Relaxed structures from a DFT study of these cases:
- a 2-atom Ni cluster on α-cristobalite SiO2(101) with 4.9 F per nm²
- a single Ni adatom on α-cristobalite SiO2(101) with 4.9 F per nm²
- a 3-atom Ni cluster on α-cristobalite SiO2(101) with 4.9 F per nm²
- a 4-atom Ni cluster on α-cristobalite SiO2(101) with 4.9 F per nm²
- a 5-atom Ni cluster on α-cristobalite SiO2(101) with 4.9 F per nm²
- a 6-atom Ni cluster on α-cristobalite SiO2(101) with 4.9 F per nm²

They can include metastable forms and reference structures, such as a clean host or a free molecule. Learned potentials proposed many of the starting structures, and made any amorphous part.

A slab (F8H8NiO56Si32), relaxed in r2SCAN+rVV10 with the first 40 atoms held:
105
Lattice="12.8567 0 0 -2.0524 12.6918 0 0 0 26.7" pbc="T T F"
H 7.08 2.814 2
H 3.353 5.987 2
H -0.375 9.16 2
H 8.755 12.333 2
H 1.73 0.184 2.474
H 10.859 3.357 2.474
H 7.132 6.53 2.474
H 3.405 9.703 2.474
O 5.86 1.102 3.332
O 2.133 4.275 3.332
O 11.262 7.448 3.332
O 7.535 10.621 3.332
Si 6.589 2.542 3.355
Si 2.862 5.715 3.355
Si -0.866 8.888 3.355
Si 8.264 12.061 3.355
Si 2.254 0.294 3.843
O 9.267 0.518 3.774
Si 11.383 3.467 3.843
O 5.539 3.691 3.774
Si 7.656 6.64 3.843
O 1.812 6.864 3.774
Si 3.929 9.813 3.843
O 10.941 10.037 3.774
O 0 2.816 3.898
O 9.129 5.989 3.898
O 5.402 9.162 3.898
O 1.675 12.335 3.898
Si 5.232 0.017 4.345
O 2.383 1.84 4.29
Si 1.505 3.19 4.345
O 11.512 5.013 4.29
Si 10.634 6.363 4.345
O 7.785 8.186 4.29
Si 6.907 9.536 4.345
O 4.058 11.359 4.29
O 7.806 2.578 4.414
O 4.078 5.75 4.414
O 0.351 8.923 4.414
O 9.48 12.096 4.414
Si 5.371 4.896 4.841
Si 1.65 8.062 4.846
Si 10.778 11.236 4.848
Si 9.103 1.721 4.858
O 10.413 2.669 4.863
O 6.68 5.845 4.87
O 2.955 9.019 4.869
O -0.773 12.19 4.868
O 5.268 0.647 5.834
O 1.544 3.818 5.835
O 10.7 7.005 5.824
O 6.932 10.14 5.846
O 5.08 4.368 6.338
O 1.477 7.447 6.331
O 10.578 10.634 6.334
O 8.916 1.149 6.353
O 9.572 5.139 7.249
Si 4.763 0.271 7.319
O 0.406 2.016 7.346
Si 1.083 3.481 7.343
Si 10.204 6.617 7.311
O 5.8 8.298 7.33
Si 6.452 9.787 7.342
O 2.026 11.501 7.255
O 7.334 3.675 7.425
Si 5.879 4.289 7.738
O 3.667 1.349 7.81
O 0.007 4.573 7.837
O 3.605 6.911 7.846
Si 2.113 7.552 7.812
O 9.11 7.72 7.772
O -0.151 10.118 7.833
Si -1.643 10.738 7.819
O 5.353 10.858 7.83
O 11.014 0.724 7.883
Si 9.5 1.294 7.862
Si 12.533 0.971 8.333
O 2.361 3.55 8.333
Si 8.69 4.212 8.277
O 11.442 6.713 8.345
Si 5.097 7.247 8.316
O 2.232 9.094 8.274
Si 1.361 10.446 8.274
O -1.568 12.272 8.305
O 5.997 0.305 8.354
O 9.498 2.8 8.421
O 5.958 5.846 8.376
O 7.698 9.841 8.364
O 8.603 0.343 8.811
Si 3.595 2.624 8.795
O 4.985 3.44 8.771
Si -0.156 5.835 8.828
O 1.182 6.733 8.833
Si 8.976 8.96 8.793
O 10.295 9.874 8.822
Si 5.225 12.136 8.816
Ni 7.513 5.59 9.452
F 1.387 11.063 9.72
F 12.589 1.552 9.794
F 9.198 4.846 9.849
F 5.133 7.813 9.784
F 8.728 8.398 10.242
F 3.354 2.148 10.268
F -0.395 5.339 10.293
F 4.988 11.622 10.278

A slab (F8H8NiO56Si32), relaxed in r2SCAN+rVV10 with the first 40 atoms held:
105
Lattice="12.8567 0 0 -2.0524 12.6918 0 0 0 26.7" pbc="T T F"
H 7.08 2.814 2
H 3.353 5.987 2
H -0.375 9.16 2
H 8.755 12.333 2
H 1.73 0.184 2.474
H 10.859 3.357 2.474
H 7.132 6.53 2.474
H 3.405 9.703 2.474
O 5.86 1.102 3.332
O 2.133 4.275 3.332
O 11.262 7.448 3.332
O 7.535 10.621 3.332
Si 6.589 2.542 3.355
Si 2.862 5.715 3.355
Si -0.866 8.888 3.355
Si 8.264 12.061 3.355
Si 2.254 0.294 3.843
O 9.267 0.518 3.774
Si 11.383 3.467 3.843
O 5.539 3.691 3.774
Si 7.656 6.64 3.843
O 1.812 6.864 3.774
Si 3.929 9.813 3.843
O 10.941 10.037 3.774
O 0 2.816 3.898
O 9.129 5.989 3.898
O 5.402 9.162 3.898
O 1.675 12.335 3.898
Si 5.232 0.017 4.345
O 2.383 1.84 4.29
Si 1.505 3.19 4.345
O 11.512 5.013 4.29
Si 10.634 6.363 4.345
O 7.785 8.186 4.29
Si 6.907 9.536 4.345
O 4.058 11.359 4.29
O 7.806 2.578 4.414
O 4.078 5.75 4.414
O 0.351 8.923 4.414
O 9.48 12.096 4.414
Si 5.377 4.893 4.845
Si 9.101 1.716 4.855
O 10.407 2.671 4.868
O 6.681 5.847 4.867
Si 1.649 8.072 4.85
O 2.96 9.015 4.865
Si 10.781 11.235 4.851
O -0.78 12.2 4.861
O 5.241 0.682 5.813
O 1.515 3.812 5.839
O 10.643 6.983 5.839
O 7.009 10.165 5.821
O 5.168 4.32 6.337
O 10.61 10.623 6.331
O 8.885 1.141 6.355
O 1.44 7.535 6.361
Si 4.615 0.469 7.281
O 0.143 2.146 7.329
Si 0.906 3.569 7.314
O 9.308 5.311 7.349
Si 10.062 6.743 7.324
O 5.592 8.545 7.305
Si 6.399 9.945 7.286
O 1.745 11.777 7.306
O 5.388 11.179 7.543
O 3.644 1.696 7.661
O -0.138 4.748 7.67
O 9.025 7.919 7.709
Si 5.735 4.526 7.837
Si -1.632 10.804 7.825
Si 9.447 1.295 7.869
O 3.493 7.039 7.943
Si 2.003 7.659 7.868
O -0.16 10.176 7.944
O 10.911 0.635 7.98
O 7.188 3.841 7.97
O 5.906 6.093 8.202
O -1.57 12.379 8.191
O 5.857 0.51 8.329
Si 12.443 1.005 8.325
O 9.574 2.85 8.282
Si 5.012 7.422 8.302
O 2.089 3.638 8.412
Si 8.708 4.203 8.354
O 11.266 6.786 8.399
O 2.103 9.211 8.376
O 7.564 9.973 8.399
Si 1.305 10.728 8.493
Si 5.075 12.291 8.655
Si 3.434 2.835 8.784
Si -0.291 5.916 8.777
O 1.021 6.844 8.842
Si 8.889 9.123 8.782
O 10.195 10.05 8.821
O 8.426 0.522 8.876
O 4.699 3.829 8.853
Ni 3.351 10.168 9.332
F 12.53 1.558 9.795
F 8.779 4.774 9.816
F 5.096 7.992 9.775
F 0.825 11.514 9.805
F 4.716 11.477 10.015
F 3.27 2.182 10.198
F -0.495 5.281 10.195
F 8.673 8.523 10.215

A slab (F8H8NiO56Si32), relaxed in r2SCAN+rVV10 with the first 40 atoms held:
105
Lattice="12.8567 0 0 -2.0524 12.6918 0 0 0 26.7" pbc="T T F"
H 7.08 2.814 2
H 3.353 5.987 2
H -0.375 9.16 2
H 8.755 12.333 2
H 1.73 0.184 2.474
H 10.859 3.357 2.474
H 7.132 6.53 2.474
H 3.405 9.703 2.474
O 5.86 1.102 3.332
O 2.133 4.275 3.332
O 11.262 7.448 3.332
O 7.535 10.621 3.332
Si 6.589 2.542 3.355
Si 2.862 5.715 3.355
Si -0.866 8.888 3.355
Si 8.264 12.061 3.355
Si 2.254 0.294 3.843
O 9.267 0.518 3.774
Si 11.383 3.467 3.843
O 5.539 3.691 3.774
Si 7.656 6.64 3.843
O 1.812 6.864 3.774
Si 3.929 9.813 3.843
O 10.941 10.037 3.774
O 0 2.816 3.898
O 9.129 5.989 3.898
O 5.402 9.162 3.898
O 1.675 12.335 3.898
Si 5.232 0.017 4.345
O 2.383 1.84 4.29
Si 1.505 3.19 4.345
O 11.512 5.013 4.29
Si 10.634 6.363 4.345
O 7.785 8.186 4.29
Si 6.907 9.536 4.345
O 4.058 11.359 4.29
O 7.806 2.578 4.414
O 4.078 5.75 4.414
O 0.351 8.923 4.414
O 9.48 12.096 4.414
Si 9.102 1.719 4.847
Si 5.382 4.889 4.845
Si 1.653 8.07 4.843
Si 10.775 11.239 4.845
O 10.41 2.67 4.867
O 6.677 5.85 4.855
O 2.952 9.024 4.865
O -0.774 12.191 4.866
O 5.283 0.649 5.831
O 1.545 3.806 5.846
O 10.653 6.975 5.841
O 6.918 10.152 5.838
O 8.887 1.133 6.332
O 5.228 4.261 6.319
O 1.46 7.512 6.348
O 10.547 10.659 6.331
Si 4.685 0.421 7.304
Si 0.957 3.591 7.33
O 9.259 5.318 7.323
Si 10.038 6.734 7.316
O 5.502 8.503 7.328
Si 6.306 9.893 7.313
O 1.762 11.753 7.295
O 0.169 2.186 7.363
O 3.708 1.656 7.669
O -0.022 4.81 7.707
O 9.045 7.947 7.684
O 5.306 11.112 7.677
Si 9.454 1.323 7.835
Si 5.776 4.629 7.81
Si -1.755 10.849 7.835
O 10.926 0.667 7.94
Si 1.978 7.777 7.855
O -0.288 10.186 7.947
O 7.161 3.782 8.017
O 6.334 6.175 7.963
O 3.473 7.177 8.069
O 9.597 2.88 8.227
O 2.129 9.332 8.222
O -1.58 12.41 8.22
Si 12.433 1.047 8.34
Si 8.681 4.203 8.34
Si 5.151 7.269 8.347
Si 1.207 10.641 8.317
O 5.847 0.4 8.417
O 2.156 3.598 8.438
O 11.234 6.752 8.405
O 7.499 9.923 8.405
Ni 3.757 5.453 8.62
O 8.455 0.561 8.841
Si 3.493 2.758 8.806
Si -0.271 5.981 8.793
Si 8.83 9.107 8.785
O 10.093 10.108 8.842
Si 5.133 12.268 8.785
O 4.732 3.824 8.902
O 0.975 7.005 8.85
F 12.505 1.588 9.814
F 8.802 4.772 9.802
F 5.383 7.845 9.8
F 1.269 11.228 9.773
F 3.322 2.104 10.216
F -0.416 5.346 10.218
F 8.67 8.472 10.208
F 4.951 11.637 10.208

A slab (F8H8NiO56Si32), relaxed in r2SCAN+rVV10 with the first 40 atoms held:
105
Lattice="12.8567 0 0 -2.0524 12.6918 0 0 0 26.7" pbc="T T F"
H 7.08 2.814 2
H 3.353 5.987 2
H -0.375 9.16 2
H 8.755 12.333 2
H 1.73 0.184 2.474
H 10.859 3.357 2.474
H 7.132 6.53 2.474
H 3.405 9.703 2.474
O 5.86 1.102 3.332
O 2.133 4.275 3.332
O 11.262 7.448 3.332
O 7.535 10.621 3.332
Si 6.589 2.542 3.355
Si 2.862 5.715 3.355
Si -0.866 8.888 3.355
Si 8.264 12.061 3.355
Si 2.254 0.294 3.843
O 9.267 0.518 3.774
Si 11.383 3.467 3.843
O 5.539 3.691 3.774
Si 7.656 6.64 3.843
O 1.812 6.864 3.774
Si 3.929 9.813 3.843
O 10.941 10.037 3.774
O 0 2.816 3.898
O 9.129 5.989 3.898
O 5.402 9.162 3.898
O 1.675 12.335 3.898
Si 5.232 0.017 4.345
O 2.383 1.84 4.29
Si 1.505 3.19 4.345
O 11.512 5.013 4.29
Si 10.634 6.363 4.345
O 7.785 8.186 4.29
Si 6.907 9.536 4.345
O 4.058 11.359 4.29
O 7.806 2.578 4.414
O 4.078 5.75 4.414
O 0.351 8.923 4.414
O 9.48 12.096 4.414
Si 5.378 4.891 4.846
Si 1.651 8.065 4.842
Si 10.78 11.239 4.843
Si 9.1 1.714 4.856
O 10.407 2.67 4.862
O 6.678 5.853 4.866
O 2.954 9.021 4.866
O -0.777 12.198 4.867
O 5.263 0.641 5.838
O 1.545 3.845 5.822
O 10.653 6.995 5.835
O 6.9 10.164 5.835
O 8.865 1.108 6.32
O 5.194 4.3 6.335
O 1.468 7.466 6.329
O 10.61 10.62 6.327
O 1.765 11.656 7.212
Si 4.617 0.369 7.292
Si 1.089 3.616 7.349
Si 10.157 6.685 7.338
Si 6.391 9.959 7.345
O 0.455 2.137 7.445
O 9.504 5.217 7.366
O 5.743 8.491 7.458
O 11.148 0.729 7.704
O 3.624 1.581 7.677
Si 9.474 1.128 7.834
O 7.345 3.797 7.807
Si 5.87 4.434 7.801
O 0.011 4.739 7.77
Si 2.116 7.657 7.799
O 9.068 7.814 7.774
Si -1.627 10.765 7.814
O 5.356 11.09 7.812
O 3.589 7.002 7.855
O -0.187 10.047 7.893
Ni 8.413 11.774 8.104
O 9.721 2.717 8.21
O 5.975 5.99 8.233
O 2.272 9.225 8.164
O -1.427 12.314 8.241
Si 12.63 0.991 8.328
O 2.35 3.753 8.346
Si 8.859 4.06 8.297
Si 1.311 10.512 8.251
O 5.728 0.288 8.448
O 11.393 6.811 8.369
Si 5.086 7.321 8.351
O 7.702 10.012 8.358
Si 3.568 2.78 8.763
O 4.938 3.616 8.831
Si -0.161 5.967 8.807
O 1.141 6.913 8.843
Si 8.953 9.035 8.81
O 10.259 9.969 8.843
O 8.245 0.763 8.87
Si 5.075 12.306 8.857
F 1.377 11.096 9.708
F 12.544 1.457 9.822
F 8.852 4.606 9.775
F 5.072 7.803 9.847
F 3.288 2.182 10.184
F 8.648 8.51 10.247
F -0.382 5.406 10.252
F 4.943 11.686 10.291

A slab (F8H8NiO56Si32), relaxed in PBEsol with the first 40 atoms held:
105
Lattice="12.8567 0 0 -2.0524 12.6918 0 0 0 26.7" pbc="T T F"
H 7.08 2.814 2
H 3.353 5.987 2
H -0.375 9.16 2
H 8.755 12.333 2
H 1.73 0.184 2.474
H 10.859 3.357 2.474
H 7.132 6.53 2.474
H 3.405 9.703 2.474
O 5.86 1.102 3.332
O 2.133 4.275 3.332
O 11.262 7.448 3.332
O 7.535 10.621 3.332
Si 6.589 2.542 3.355
Si 2.862 5.715 3.355
Si -0.866 8.888 3.355
Si 8.264 12.061 3.355
Si 2.254 0.294 3.843
O 9.267 0.518 3.774
Si 11.383 3.467 3.843
O 5.539 3.691 3.774
Si 7.656 6.64 3.843
O 1.812 6.864 3.774
Si 3.929 9.813 3.843
O 10.941 10.037 3.774
O 0 2.816 3.898
O 9.129 5.989 3.898
O 5.402 9.162 3.898
O 1.675 12.335 3.898
Si 5.232 0.017 4.345
O 2.383 1.84 4.29
Si 1.505 3.19 4.345
O 11.512 5.013 4.29
Si 10.634 6.363 4.345
O 7.785 8.186 4.29
Si 6.907 9.536 4.345
O 4.058 11.359 4.29
O 7.806 2.578 4.414
O 4.078 5.75 4.414
O 0.351 8.923 4.414
O 9.48 12.096 4.414
Si 9.103 1.713 4.867
O 10.413 2.672 4.879
Si 5.38 4.89 4.859
O 6.684 5.854 4.882
Si 1.654 8.064 4.855
O 2.961 9.023 4.883
Si 10.782 11.238 4.856
O -0.772 12.199 4.883
O 1.54 3.833 5.837
O 10.651 6.988 5.848
O 6.906 10.16 5.847
O 5.265 0.635 5.85
O 8.866 1.111 6.343
O 5.195 4.306 6.358
O 1.47 7.471 6.352
O 10.608 10.625 6.351
Si 4.628 0.379 7.319
O 1.762 11.668 7.261
Si 1.092 3.622 7.376
O 9.506 5.226 7.421
Si 10.165 6.695 7.365
Si 6.406 9.974 7.369
O 0.449 2.144 7.506
O 5.754 8.502 7.507
O 11.151 0.716 7.739
O 3.632 1.6 7.698
O 7.349 3.79 7.841
Si 5.875 4.445 7.832
O 0.012 4.756 7.788
Si 2.123 7.669 7.829
O 9.072 7.832 7.798
Si -1.629 10.776 7.847
O 5.353 11.103 7.828
Si 9.481 1.137 7.863
O 3.598 7.003 7.886
O -0.188 10.04 7.922
Ni 8.409 11.771 8.141
O 9.741 2.725 8.249
O 2.287 9.239 8.206
O 5.997 6.003 8.274
Si 1.307 10.52 8.304
O -1.399 12.324 8.289
Si 12.63 0.989 8.391
O 2.358 3.779 8.376
Si 8.86 4.063 8.353
O 11.405 6.84 8.399
Si 5.093 7.331 8.404
O 7.709 10.031 8.406
O 5.743 0.317 8.481
Si 3.573 2.793 8.798
Si -0.153 5.979 8.841
O 8.268 0.768 8.924
O 4.946 3.635 8.882
O 1.155 6.926 8.891
Si 8.965 9.043 8.856
O 10.277 9.978 8.905
Si 5.087 12.311 8.894
F 8.843 4.588 9.846
F 1.364 11.087 9.777
F 12.53 1.438 9.898
F 5.068 7.797 9.912
F 3.286 2.193 10.226
F -0.383 5.414 10.293
F 8.654 8.506 10.298
F 4.942 11.687 10.333

A slab (F8H8NiO56Si32), relaxed in rev-vdW-DF2 with the first 40 atoms held:
105
Lattice="12.8567 0 0 -2.0524 12.6918 0 0 0 26.7" pbc="T T F"
H 7.08 2.814 2
H 3.353 5.987 2
H -0.375 9.16 2
H 8.755 12.333 2
H 1.73 0.184 2.474
H 10.859 3.357 2.474
H 7.132 6.53 2.474
H 3.405 9.703 2.474
O 5.86 1.102 3.332
O 2.133 4.275 3.332
O 11.262 7.448 3.332
O 7.535 10.621 3.332
Si 6.589 2.542 3.355
Si 2.862 5.715 3.355
Si -0.866 8.888 3.355
Si 8.264 12.061 3.355
Si 2.254 0.294 3.843
O 9.267 0.518 3.774
Si 11.383 3.467 3.843
O 5.539 3.691 3.774
Si 7.656 6.64 3.843
O 1.812 6.864 3.774
Si 3.929 9.813 3.843
O 10.941 10.037 3.774
O 0 2.816 3.898
O 9.129 5.989 3.898
O 5.402 9.162 3.898
O 1.675 12.335 3.898
Si 5.232 0.017 4.345
O 2.383 1.84 4.29
Si 1.505 3.19 4.345
O 11.512 5.013 4.29
Si 10.634 6.363 4.345
O 7.785 8.186 4.29
Si 6.907 9.536 4.345
O 4.058 11.359 4.29
O 7.806 2.578 4.414
O 4.078 5.75 4.414
O 0.351 8.923 4.414
O 9.48 12.096 4.414
Si 9.101 1.711 4.874
O 10.416 2.67 4.889
Si 5.378 4.887 4.865
O 6.686 5.853 4.892
Si 1.652 8.061 4.862
O 2.962 9.021 4.893
Si 10.78 11.235 4.862
O -0.77 12.198 4.893
O 1.545 3.852 5.833
O 10.656 7.002 5.846
O 6.911 10.171 5.848
O 5.263 0.644 5.852
O 8.85 1.101 6.347
O 5.181 4.288 6.361
O 1.456 7.453 6.355
O 10.597 10.603 6.351
O 1.758 11.646 7.238
Si 4.608 0.371 7.313
Si 1.073 3.615 7.364
O 9.492 5.204 7.369
Si 10.143 6.683 7.352
O 5.719 8.481 7.446
Si 6.381 9.958 7.36
O 0.446 2.122 7.452
O 11.144 0.697 7.724
O 3.599 1.587 7.694
O 7.34 3.759 7.84
Si 5.866 4.422 7.836
O -0.025 4.736 7.782
Si 2.111 7.639 7.836
O 9.033 7.807 7.786
Si -1.638 10.746 7.85
O 5.326 11.09 7.821
Si 9.472 1.125 7.868
O 3.584 6.959 7.892
O -0.192 10.011 7.923
O 2.289 9.214 8.206
Ni 8.392 11.747 8.16
O 9.742 2.715 8.257
Si 8.857 4.056 8.334
O 6 5.986 8.27
Si 1.308 10.499 8.293
O -1.41 12.3 8.285
Si 12.629 0.978 8.362
O 2.327 3.767 8.387
O 11.369 6.821 8.411
Si 5.087 7.315 8.379
O 7.666 9.993 8.425
O 5.717 0.312 8.488
Si 3.546 2.778 8.804
Si -0.185 5.956 8.847
O 8.252 0.749 8.926
O 4.926 3.616 8.885
O 1.129 6.902 8.894
Si 8.935 9.01 8.86
O 10.252 9.947 8.898
Si 5.061 12.298 8.896
F 8.849 4.624 9.818
F 1.366 11.088 9.764
F 12.539 1.463 9.865
F 5.083 7.823 9.881
F 3.258 2.164 10.232
F -0.413 5.377 10.299
F 8.64 8.457 10.303
F 4.918 11.658 10.335

A slab (F8H8Ni2O56Si32, net moment 2 μB), relaxed in r2SCAN+rVV10 with the first 40 atoms held:
106
Lattice="12.8567 0 0 -2.0524 12.6918 0 0 0 26.7" pbc="T T F"
H 7.08 2.814 2
H 3.353 5.987 2
H -0.375 9.16 2
H 8.755 12.333 2
H 1.73 0.184 2.474
H 10.859 3.357 2.474
H 7.132 6.53 2.474
H 3.405 9.703 2.474
O 5.86 1.102 3.332
O 2.133 4.275 3.332
O 11.262 7.448 3.332
O 7.535 10.621 3.332
Si 6.589 2.542 3.355
Si 2.862 5.715 3.355
Si -0.866 8.888 3.355
Si 8.264 12.061 3.355
Si 2.254 0.294 3.843
O 9.267 0.518 3.774
Si 11.383 3.467 3.843
O 5.539 3.691 3.774
Si 7.656 6.64 3.843
O 1.812 6.864 3.774
Si 3.929 9.813 3.843
O 10.941 10.037 3.774
O 0 2.816 3.898
O 9.129 5.989 3.898
O 5.402 9.162 3.898
O 1.675 12.335 3.898
Si 5.232 0.017 4.345
O 2.383 1.84 4.29
Si 1.505 3.19 4.345
O 11.512 5.013 4.29
Si 10.634 6.363 4.345
O 7.785 8.186 4.29
Si 6.907 9.536 4.345
O 4.058 11.359 4.29
O 7.806 2.578 4.414
O 4.078 5.75 4.414
O 0.351 8.923 4.414
O 9.48 12.096 4.414
Si 9.104 1.72 4.846
Si 5.373 4.892 4.844
Si 10.781 11.241 4.84
O 10.408 2.673 4.869
O 6.681 5.844 4.868
Si 1.646 8.059 4.857
O 2.952 9.018 4.863
O -0.773 12.195 4.868
O 5.276 0.655 5.83
O 1.472 3.85 5.82
O 10.719 6.995 5.818
O 6.961 10.124 5.861
O 8.9 1.136 6.338
O 5.151 4.296 6.326
O 1.443 7.467 6.341
O 10.584 10.662 6.333
Si 4.727 0.372 7.32
Si 0.974 3.632 7.345
O 9.441 5.28 7.338
Si 10.185 6.713 7.302
O 5.594 8.429 7.31
Si 6.386 9.834 7.344
O 1.926 11.634 7.301
O 0.249 2.178 7.39
O 9.102 7.875 7.636
O 3.683 1.517 7.748
Si 9.52 1.284 7.824
O 7.281 3.811 7.793
Si 5.795 4.443 7.801
O -0.047 4.782 7.822
Si -1.652 10.835 7.814
O 5.384 11.022 7.764
O 10.997 0.638 7.878
O 3.484 6.936 7.925
Si 2.015 7.624 7.85
O -0.191 10.166 7.903
O 5.914 5.994 8.236
O 2.228 9.194 8.203
O -1.519 12.386 8.243
Si 12.495 1.03 8.326
O 9.652 2.831 8.273
O 2.282 3.646 8.289
Si 8.767 4.172 8.288
Si 4.995 7.314 8.311
Si 1.332 10.518 8.297
O 5.951 0.392 8.373
O 11.383 6.845 8.373
O 7.572 9.795 8.463
Si 8.961 9.038 8.731
O 8.555 0.493 8.843
Si 3.519 2.756 8.772
O 4.867 3.636 8.839
O 10.196 10.057 8.81
Si 5.199 12.242 8.804
O 1.019 6.966 8.905
Si -0.167 5.849 9.095
F 12.482 1.547 9.818
F 8.681 4.731 9.762
F 5.072 7.89 9.775
F 1.383 11.086 9.765
F 3.244 2.199 10.214
F 0.769 4.878 10.232
F 9.006 8.297 10.153
Ni 10.866 6.824 10.293
F 4.986 11.674 10.25
Ni 11.783 4.929 10.961

A slab (F8H8Ni2O56Si32, net moment 2 μB), relaxed in r2SCAN+rVV10 with the first 40 atoms held:
106
Lattice="12.8567 0 0 -2.0524 12.6918 0 0 0 26.7" pbc="T T F"
H 7.08 2.814 2
H 3.353 5.987 2
H -0.375 9.16 2
H 8.755 12.333 2
H 1.73 0.184 2.474
H 10.859 3.357 2.474
H 7.132 6.53 2.474
H 3.405 9.703 2.474
O 5.86 1.102 3.332
O 2.133 4.275 3.332
O 11.262 7.448 3.332
O 7.535 10.621 3.332
Si 6.589 2.542 3.355
Si 2.862 5.715 3.355
Si -0.866 8.888 3.355
Si 8.264 12.061 3.355
Si 2.254 0.294 3.843
O 9.267 0.518 3.774
Si 11.383 3.467 3.843
O 5.539 3.691 3.774
Si 7.656 6.64 3.843
O 1.812 6.864 3.774
Si 3.929 9.813 3.843
O 10.941 10.037 3.774
O 0 2.816 3.898
O 9.129 5.989 3.898
O 5.402 9.162 3.898
O 1.675 12.335 3.898
Si 5.232 0.017 4.345
O 2.383 1.84 4.29
Si 1.505 3.19 4.345
O 11.512 5.013 4.29
Si 10.634 6.363 4.345
O 7.785 8.186 4.29
Si 6.907 9.536 4.345
O 4.058 11.359 4.29
O 7.806 2.578 4.414
O 4.078 5.75 4.414
O 0.351 8.923 4.414
O 9.48 12.096 4.414
Si 9.103 1.719 4.846
Si 5.376 4.891 4.846
Si 1.65 8.065 4.848
Si 10.776 11.237 4.846
O 10.408 2.673 4.866
O 6.679 5.848 4.866
O 2.955 9.018 4.864
O -0.775 12.189 4.868
O 5.28 0.665 5.824
O 1.537 3.818 5.833
O 10.67 6.995 5.83
O 6.936 10.173 5.828
O 8.904 1.122 6.332
O 5.177 4.296 6.33
O 1.451 7.481 6.337
O 10.555 10.654 6.343
Si 4.748 0.344 7.313
O 0.274 2.081 7.311
Si 1.002 3.526 7.327
O 9.399 5.262 7.314
Si 10.151 6.688 7.325
Si 6.433 9.891 7.332
O 2.023 11.569 7.266
O 5.749 8.431 7.37
Si 9.529 1.268 7.817
O 3.672 1.462 7.753
Si 5.8 4.421 7.817
O -0.052 4.66 7.764
O 3.577 6.982 7.833
Si 2.087 7.606 7.821
O 9.098 7.841 7.753
O -0.133 10.178 7.764
Si -1.61 10.802 7.796
O 5.375 11.017 7.78
O 11.001 0.607 7.865
O 7.278 3.772 7.858
O 9.676 2.818 8.241
Si 12.5 0.988 8.307
Si 8.779 4.149 8.3
O 5.943 5.967 8.261
Si 5.072 7.317 8.317
O 2.214 9.149 8.279
O 7.702 9.977 8.335
Si 1.359 10.507 8.288
O -1.524 12.335 8.27
O 5.968 0.408 8.368
O 2.231 3.55 8.371
O 11.375 6.731 8.366
O 8.566 0.486 8.841
Si 3.522 2.687 8.796
O 4.834 3.618 8.821
Si -0.188 5.883 8.821
O 1.157 6.761 8.821
Si 8.94 9.062 8.78
Si 5.204 12.247 8.814
O 10.31 9.956 8.851
F 1.393 11.188 9.702
F 12.515 1.564 9.767
F 8.792 4.722 9.763
F 5.067 7.866 9.79
F 3.307 2.125 10.241
F 8.702 8.546 10.241
F -0.408 5.283 10.25
F 4.982 11.685 10.258
Ni -1.39 9.293 10.469
Ni 0.188 8.494 11.55

A slab (F8H8Ni2O56Si32, net moment 2 μB), relaxed in r2SCAN+rVV10 with the first 40 atoms held:
106
Lattice="12.8567 0 0 -2.0524 12.6918 0 0 0 26.7" pbc="T T F"
H 7.08 2.814 2
H 3.353 5.987 2
H -0.375 9.16 2
H 8.755 12.333 2
H 1.73 0.184 2.474
H 10.859 3.357 2.474
H 7.132 6.53 2.474
H 3.405 9.703 2.474
O 5.86 1.102 3.332
O 2.133 4.275 3.332
O 11.262 7.448 3.332
O 7.535 10.621 3.332
Si 6.589 2.542 3.355
Si 2.862 5.715 3.355
Si -0.866 8.888 3.355
Si 8.264 12.061 3.355
Si 2.254 0.294 3.843
O 9.267 0.518 3.774
Si 11.383 3.467 3.843
O 5.539 3.691 3.774
Si 7.656 6.64 3.843
O 1.812 6.864 3.774
Si 3.929 9.813 3.843
O 10.941 10.037 3.774
O 0 2.816 3.898
O 9.129 5.989 3.898
O 5.402 9.162 3.898
O 1.675 12.335 3.898
Si 5.232 0.017 4.345
O 2.383 1.84 4.29
Si 1.505 3.19 4.345
O 11.512 5.013 4.29
Si 10.634 6.363 4.345
O 7.785 8.186 4.29
Si 6.907 9.536 4.345
O 4.058 11.359 4.29
O 7.806 2.578 4.414
O 4.078 5.75 4.414
O 0.351 8.923 4.414
O 9.48 12.096 4.414
Si 9.105 1.719 4.846
Si 5.376 4.891 4.848
Si 1.649 8.065 4.845
Si 10.778 11.239 4.844
O 10.408 2.674 4.865
O 6.68 5.846 4.865
O 2.952 9.021 4.866
O -0.773 12.191 4.866
O 5.242 0.632 5.843
O 1.529 3.836 5.823
O 10.666 6.996 5.832
O 6.96 10.162 5.83
O 8.907 1.13 6.333
O 5.177 4.301 6.336
O 1.448 7.476 6.333
O 10.573 10.647 6.33
O 0.261 2.119 7.32
Si 0.981 3.566 7.315
O 9.357 5.292 7.309
Si 10.102 6.725 7.319
O 5.613 8.477 7.295
Si 6.376 9.902 7.31
Si 4.715 0.394 7.351
O 1.89 11.661 7.388
O -0.078 4.713 7.721
O 9.063 7.891 7.721
O 5.348 11.085 7.674
Si 9.519 1.29 7.823
O 3.685 1.562 7.763
Si 5.786 4.469 7.828
Si 2.052 7.62 7.826
Si -1.692 10.808 7.825
O 10.995 0.639 7.884
O 7.253 3.803 7.899
O 3.523 6.971 7.903
O -0.222 10.134 7.901
O 9.657 2.846 8.23
O 5.936 6.03 8.216
O 2.188 9.181 8.242
O -1.523 12.359 8.238
Si 12.501 1.009 8.311
Si 8.762 4.178 8.312
Si 5.035 7.357 8.3
Si 1.284 10.5 8.308
O 5.944 0.415 8.39
O 2.208 3.635 8.354
O 11.313 6.763 8.386
O 7.572 9.921 8.392
O 8.545 0.51 8.837
Si 3.495 2.78 8.811
Si -0.241 5.909 8.795
O 1.059 6.856 8.833
Si 8.885 9.082 8.797
O 10.176 10.042 8.834
Si 5.197 12.251 8.787
O 4.798 3.72 8.852
F 12.542 1.575 9.775
F 8.815 4.752 9.773
F 5.087 7.93 9.762
F 1.279 11.012 9.824
F 3.209 2.228 10.245
F -0.445 5.314 10.228
F 8.692 8.482 10.229
F 5.038 11.57 10.186
Ni 2.201 12.207 11.365
Ni 5.293 0.683 12.718
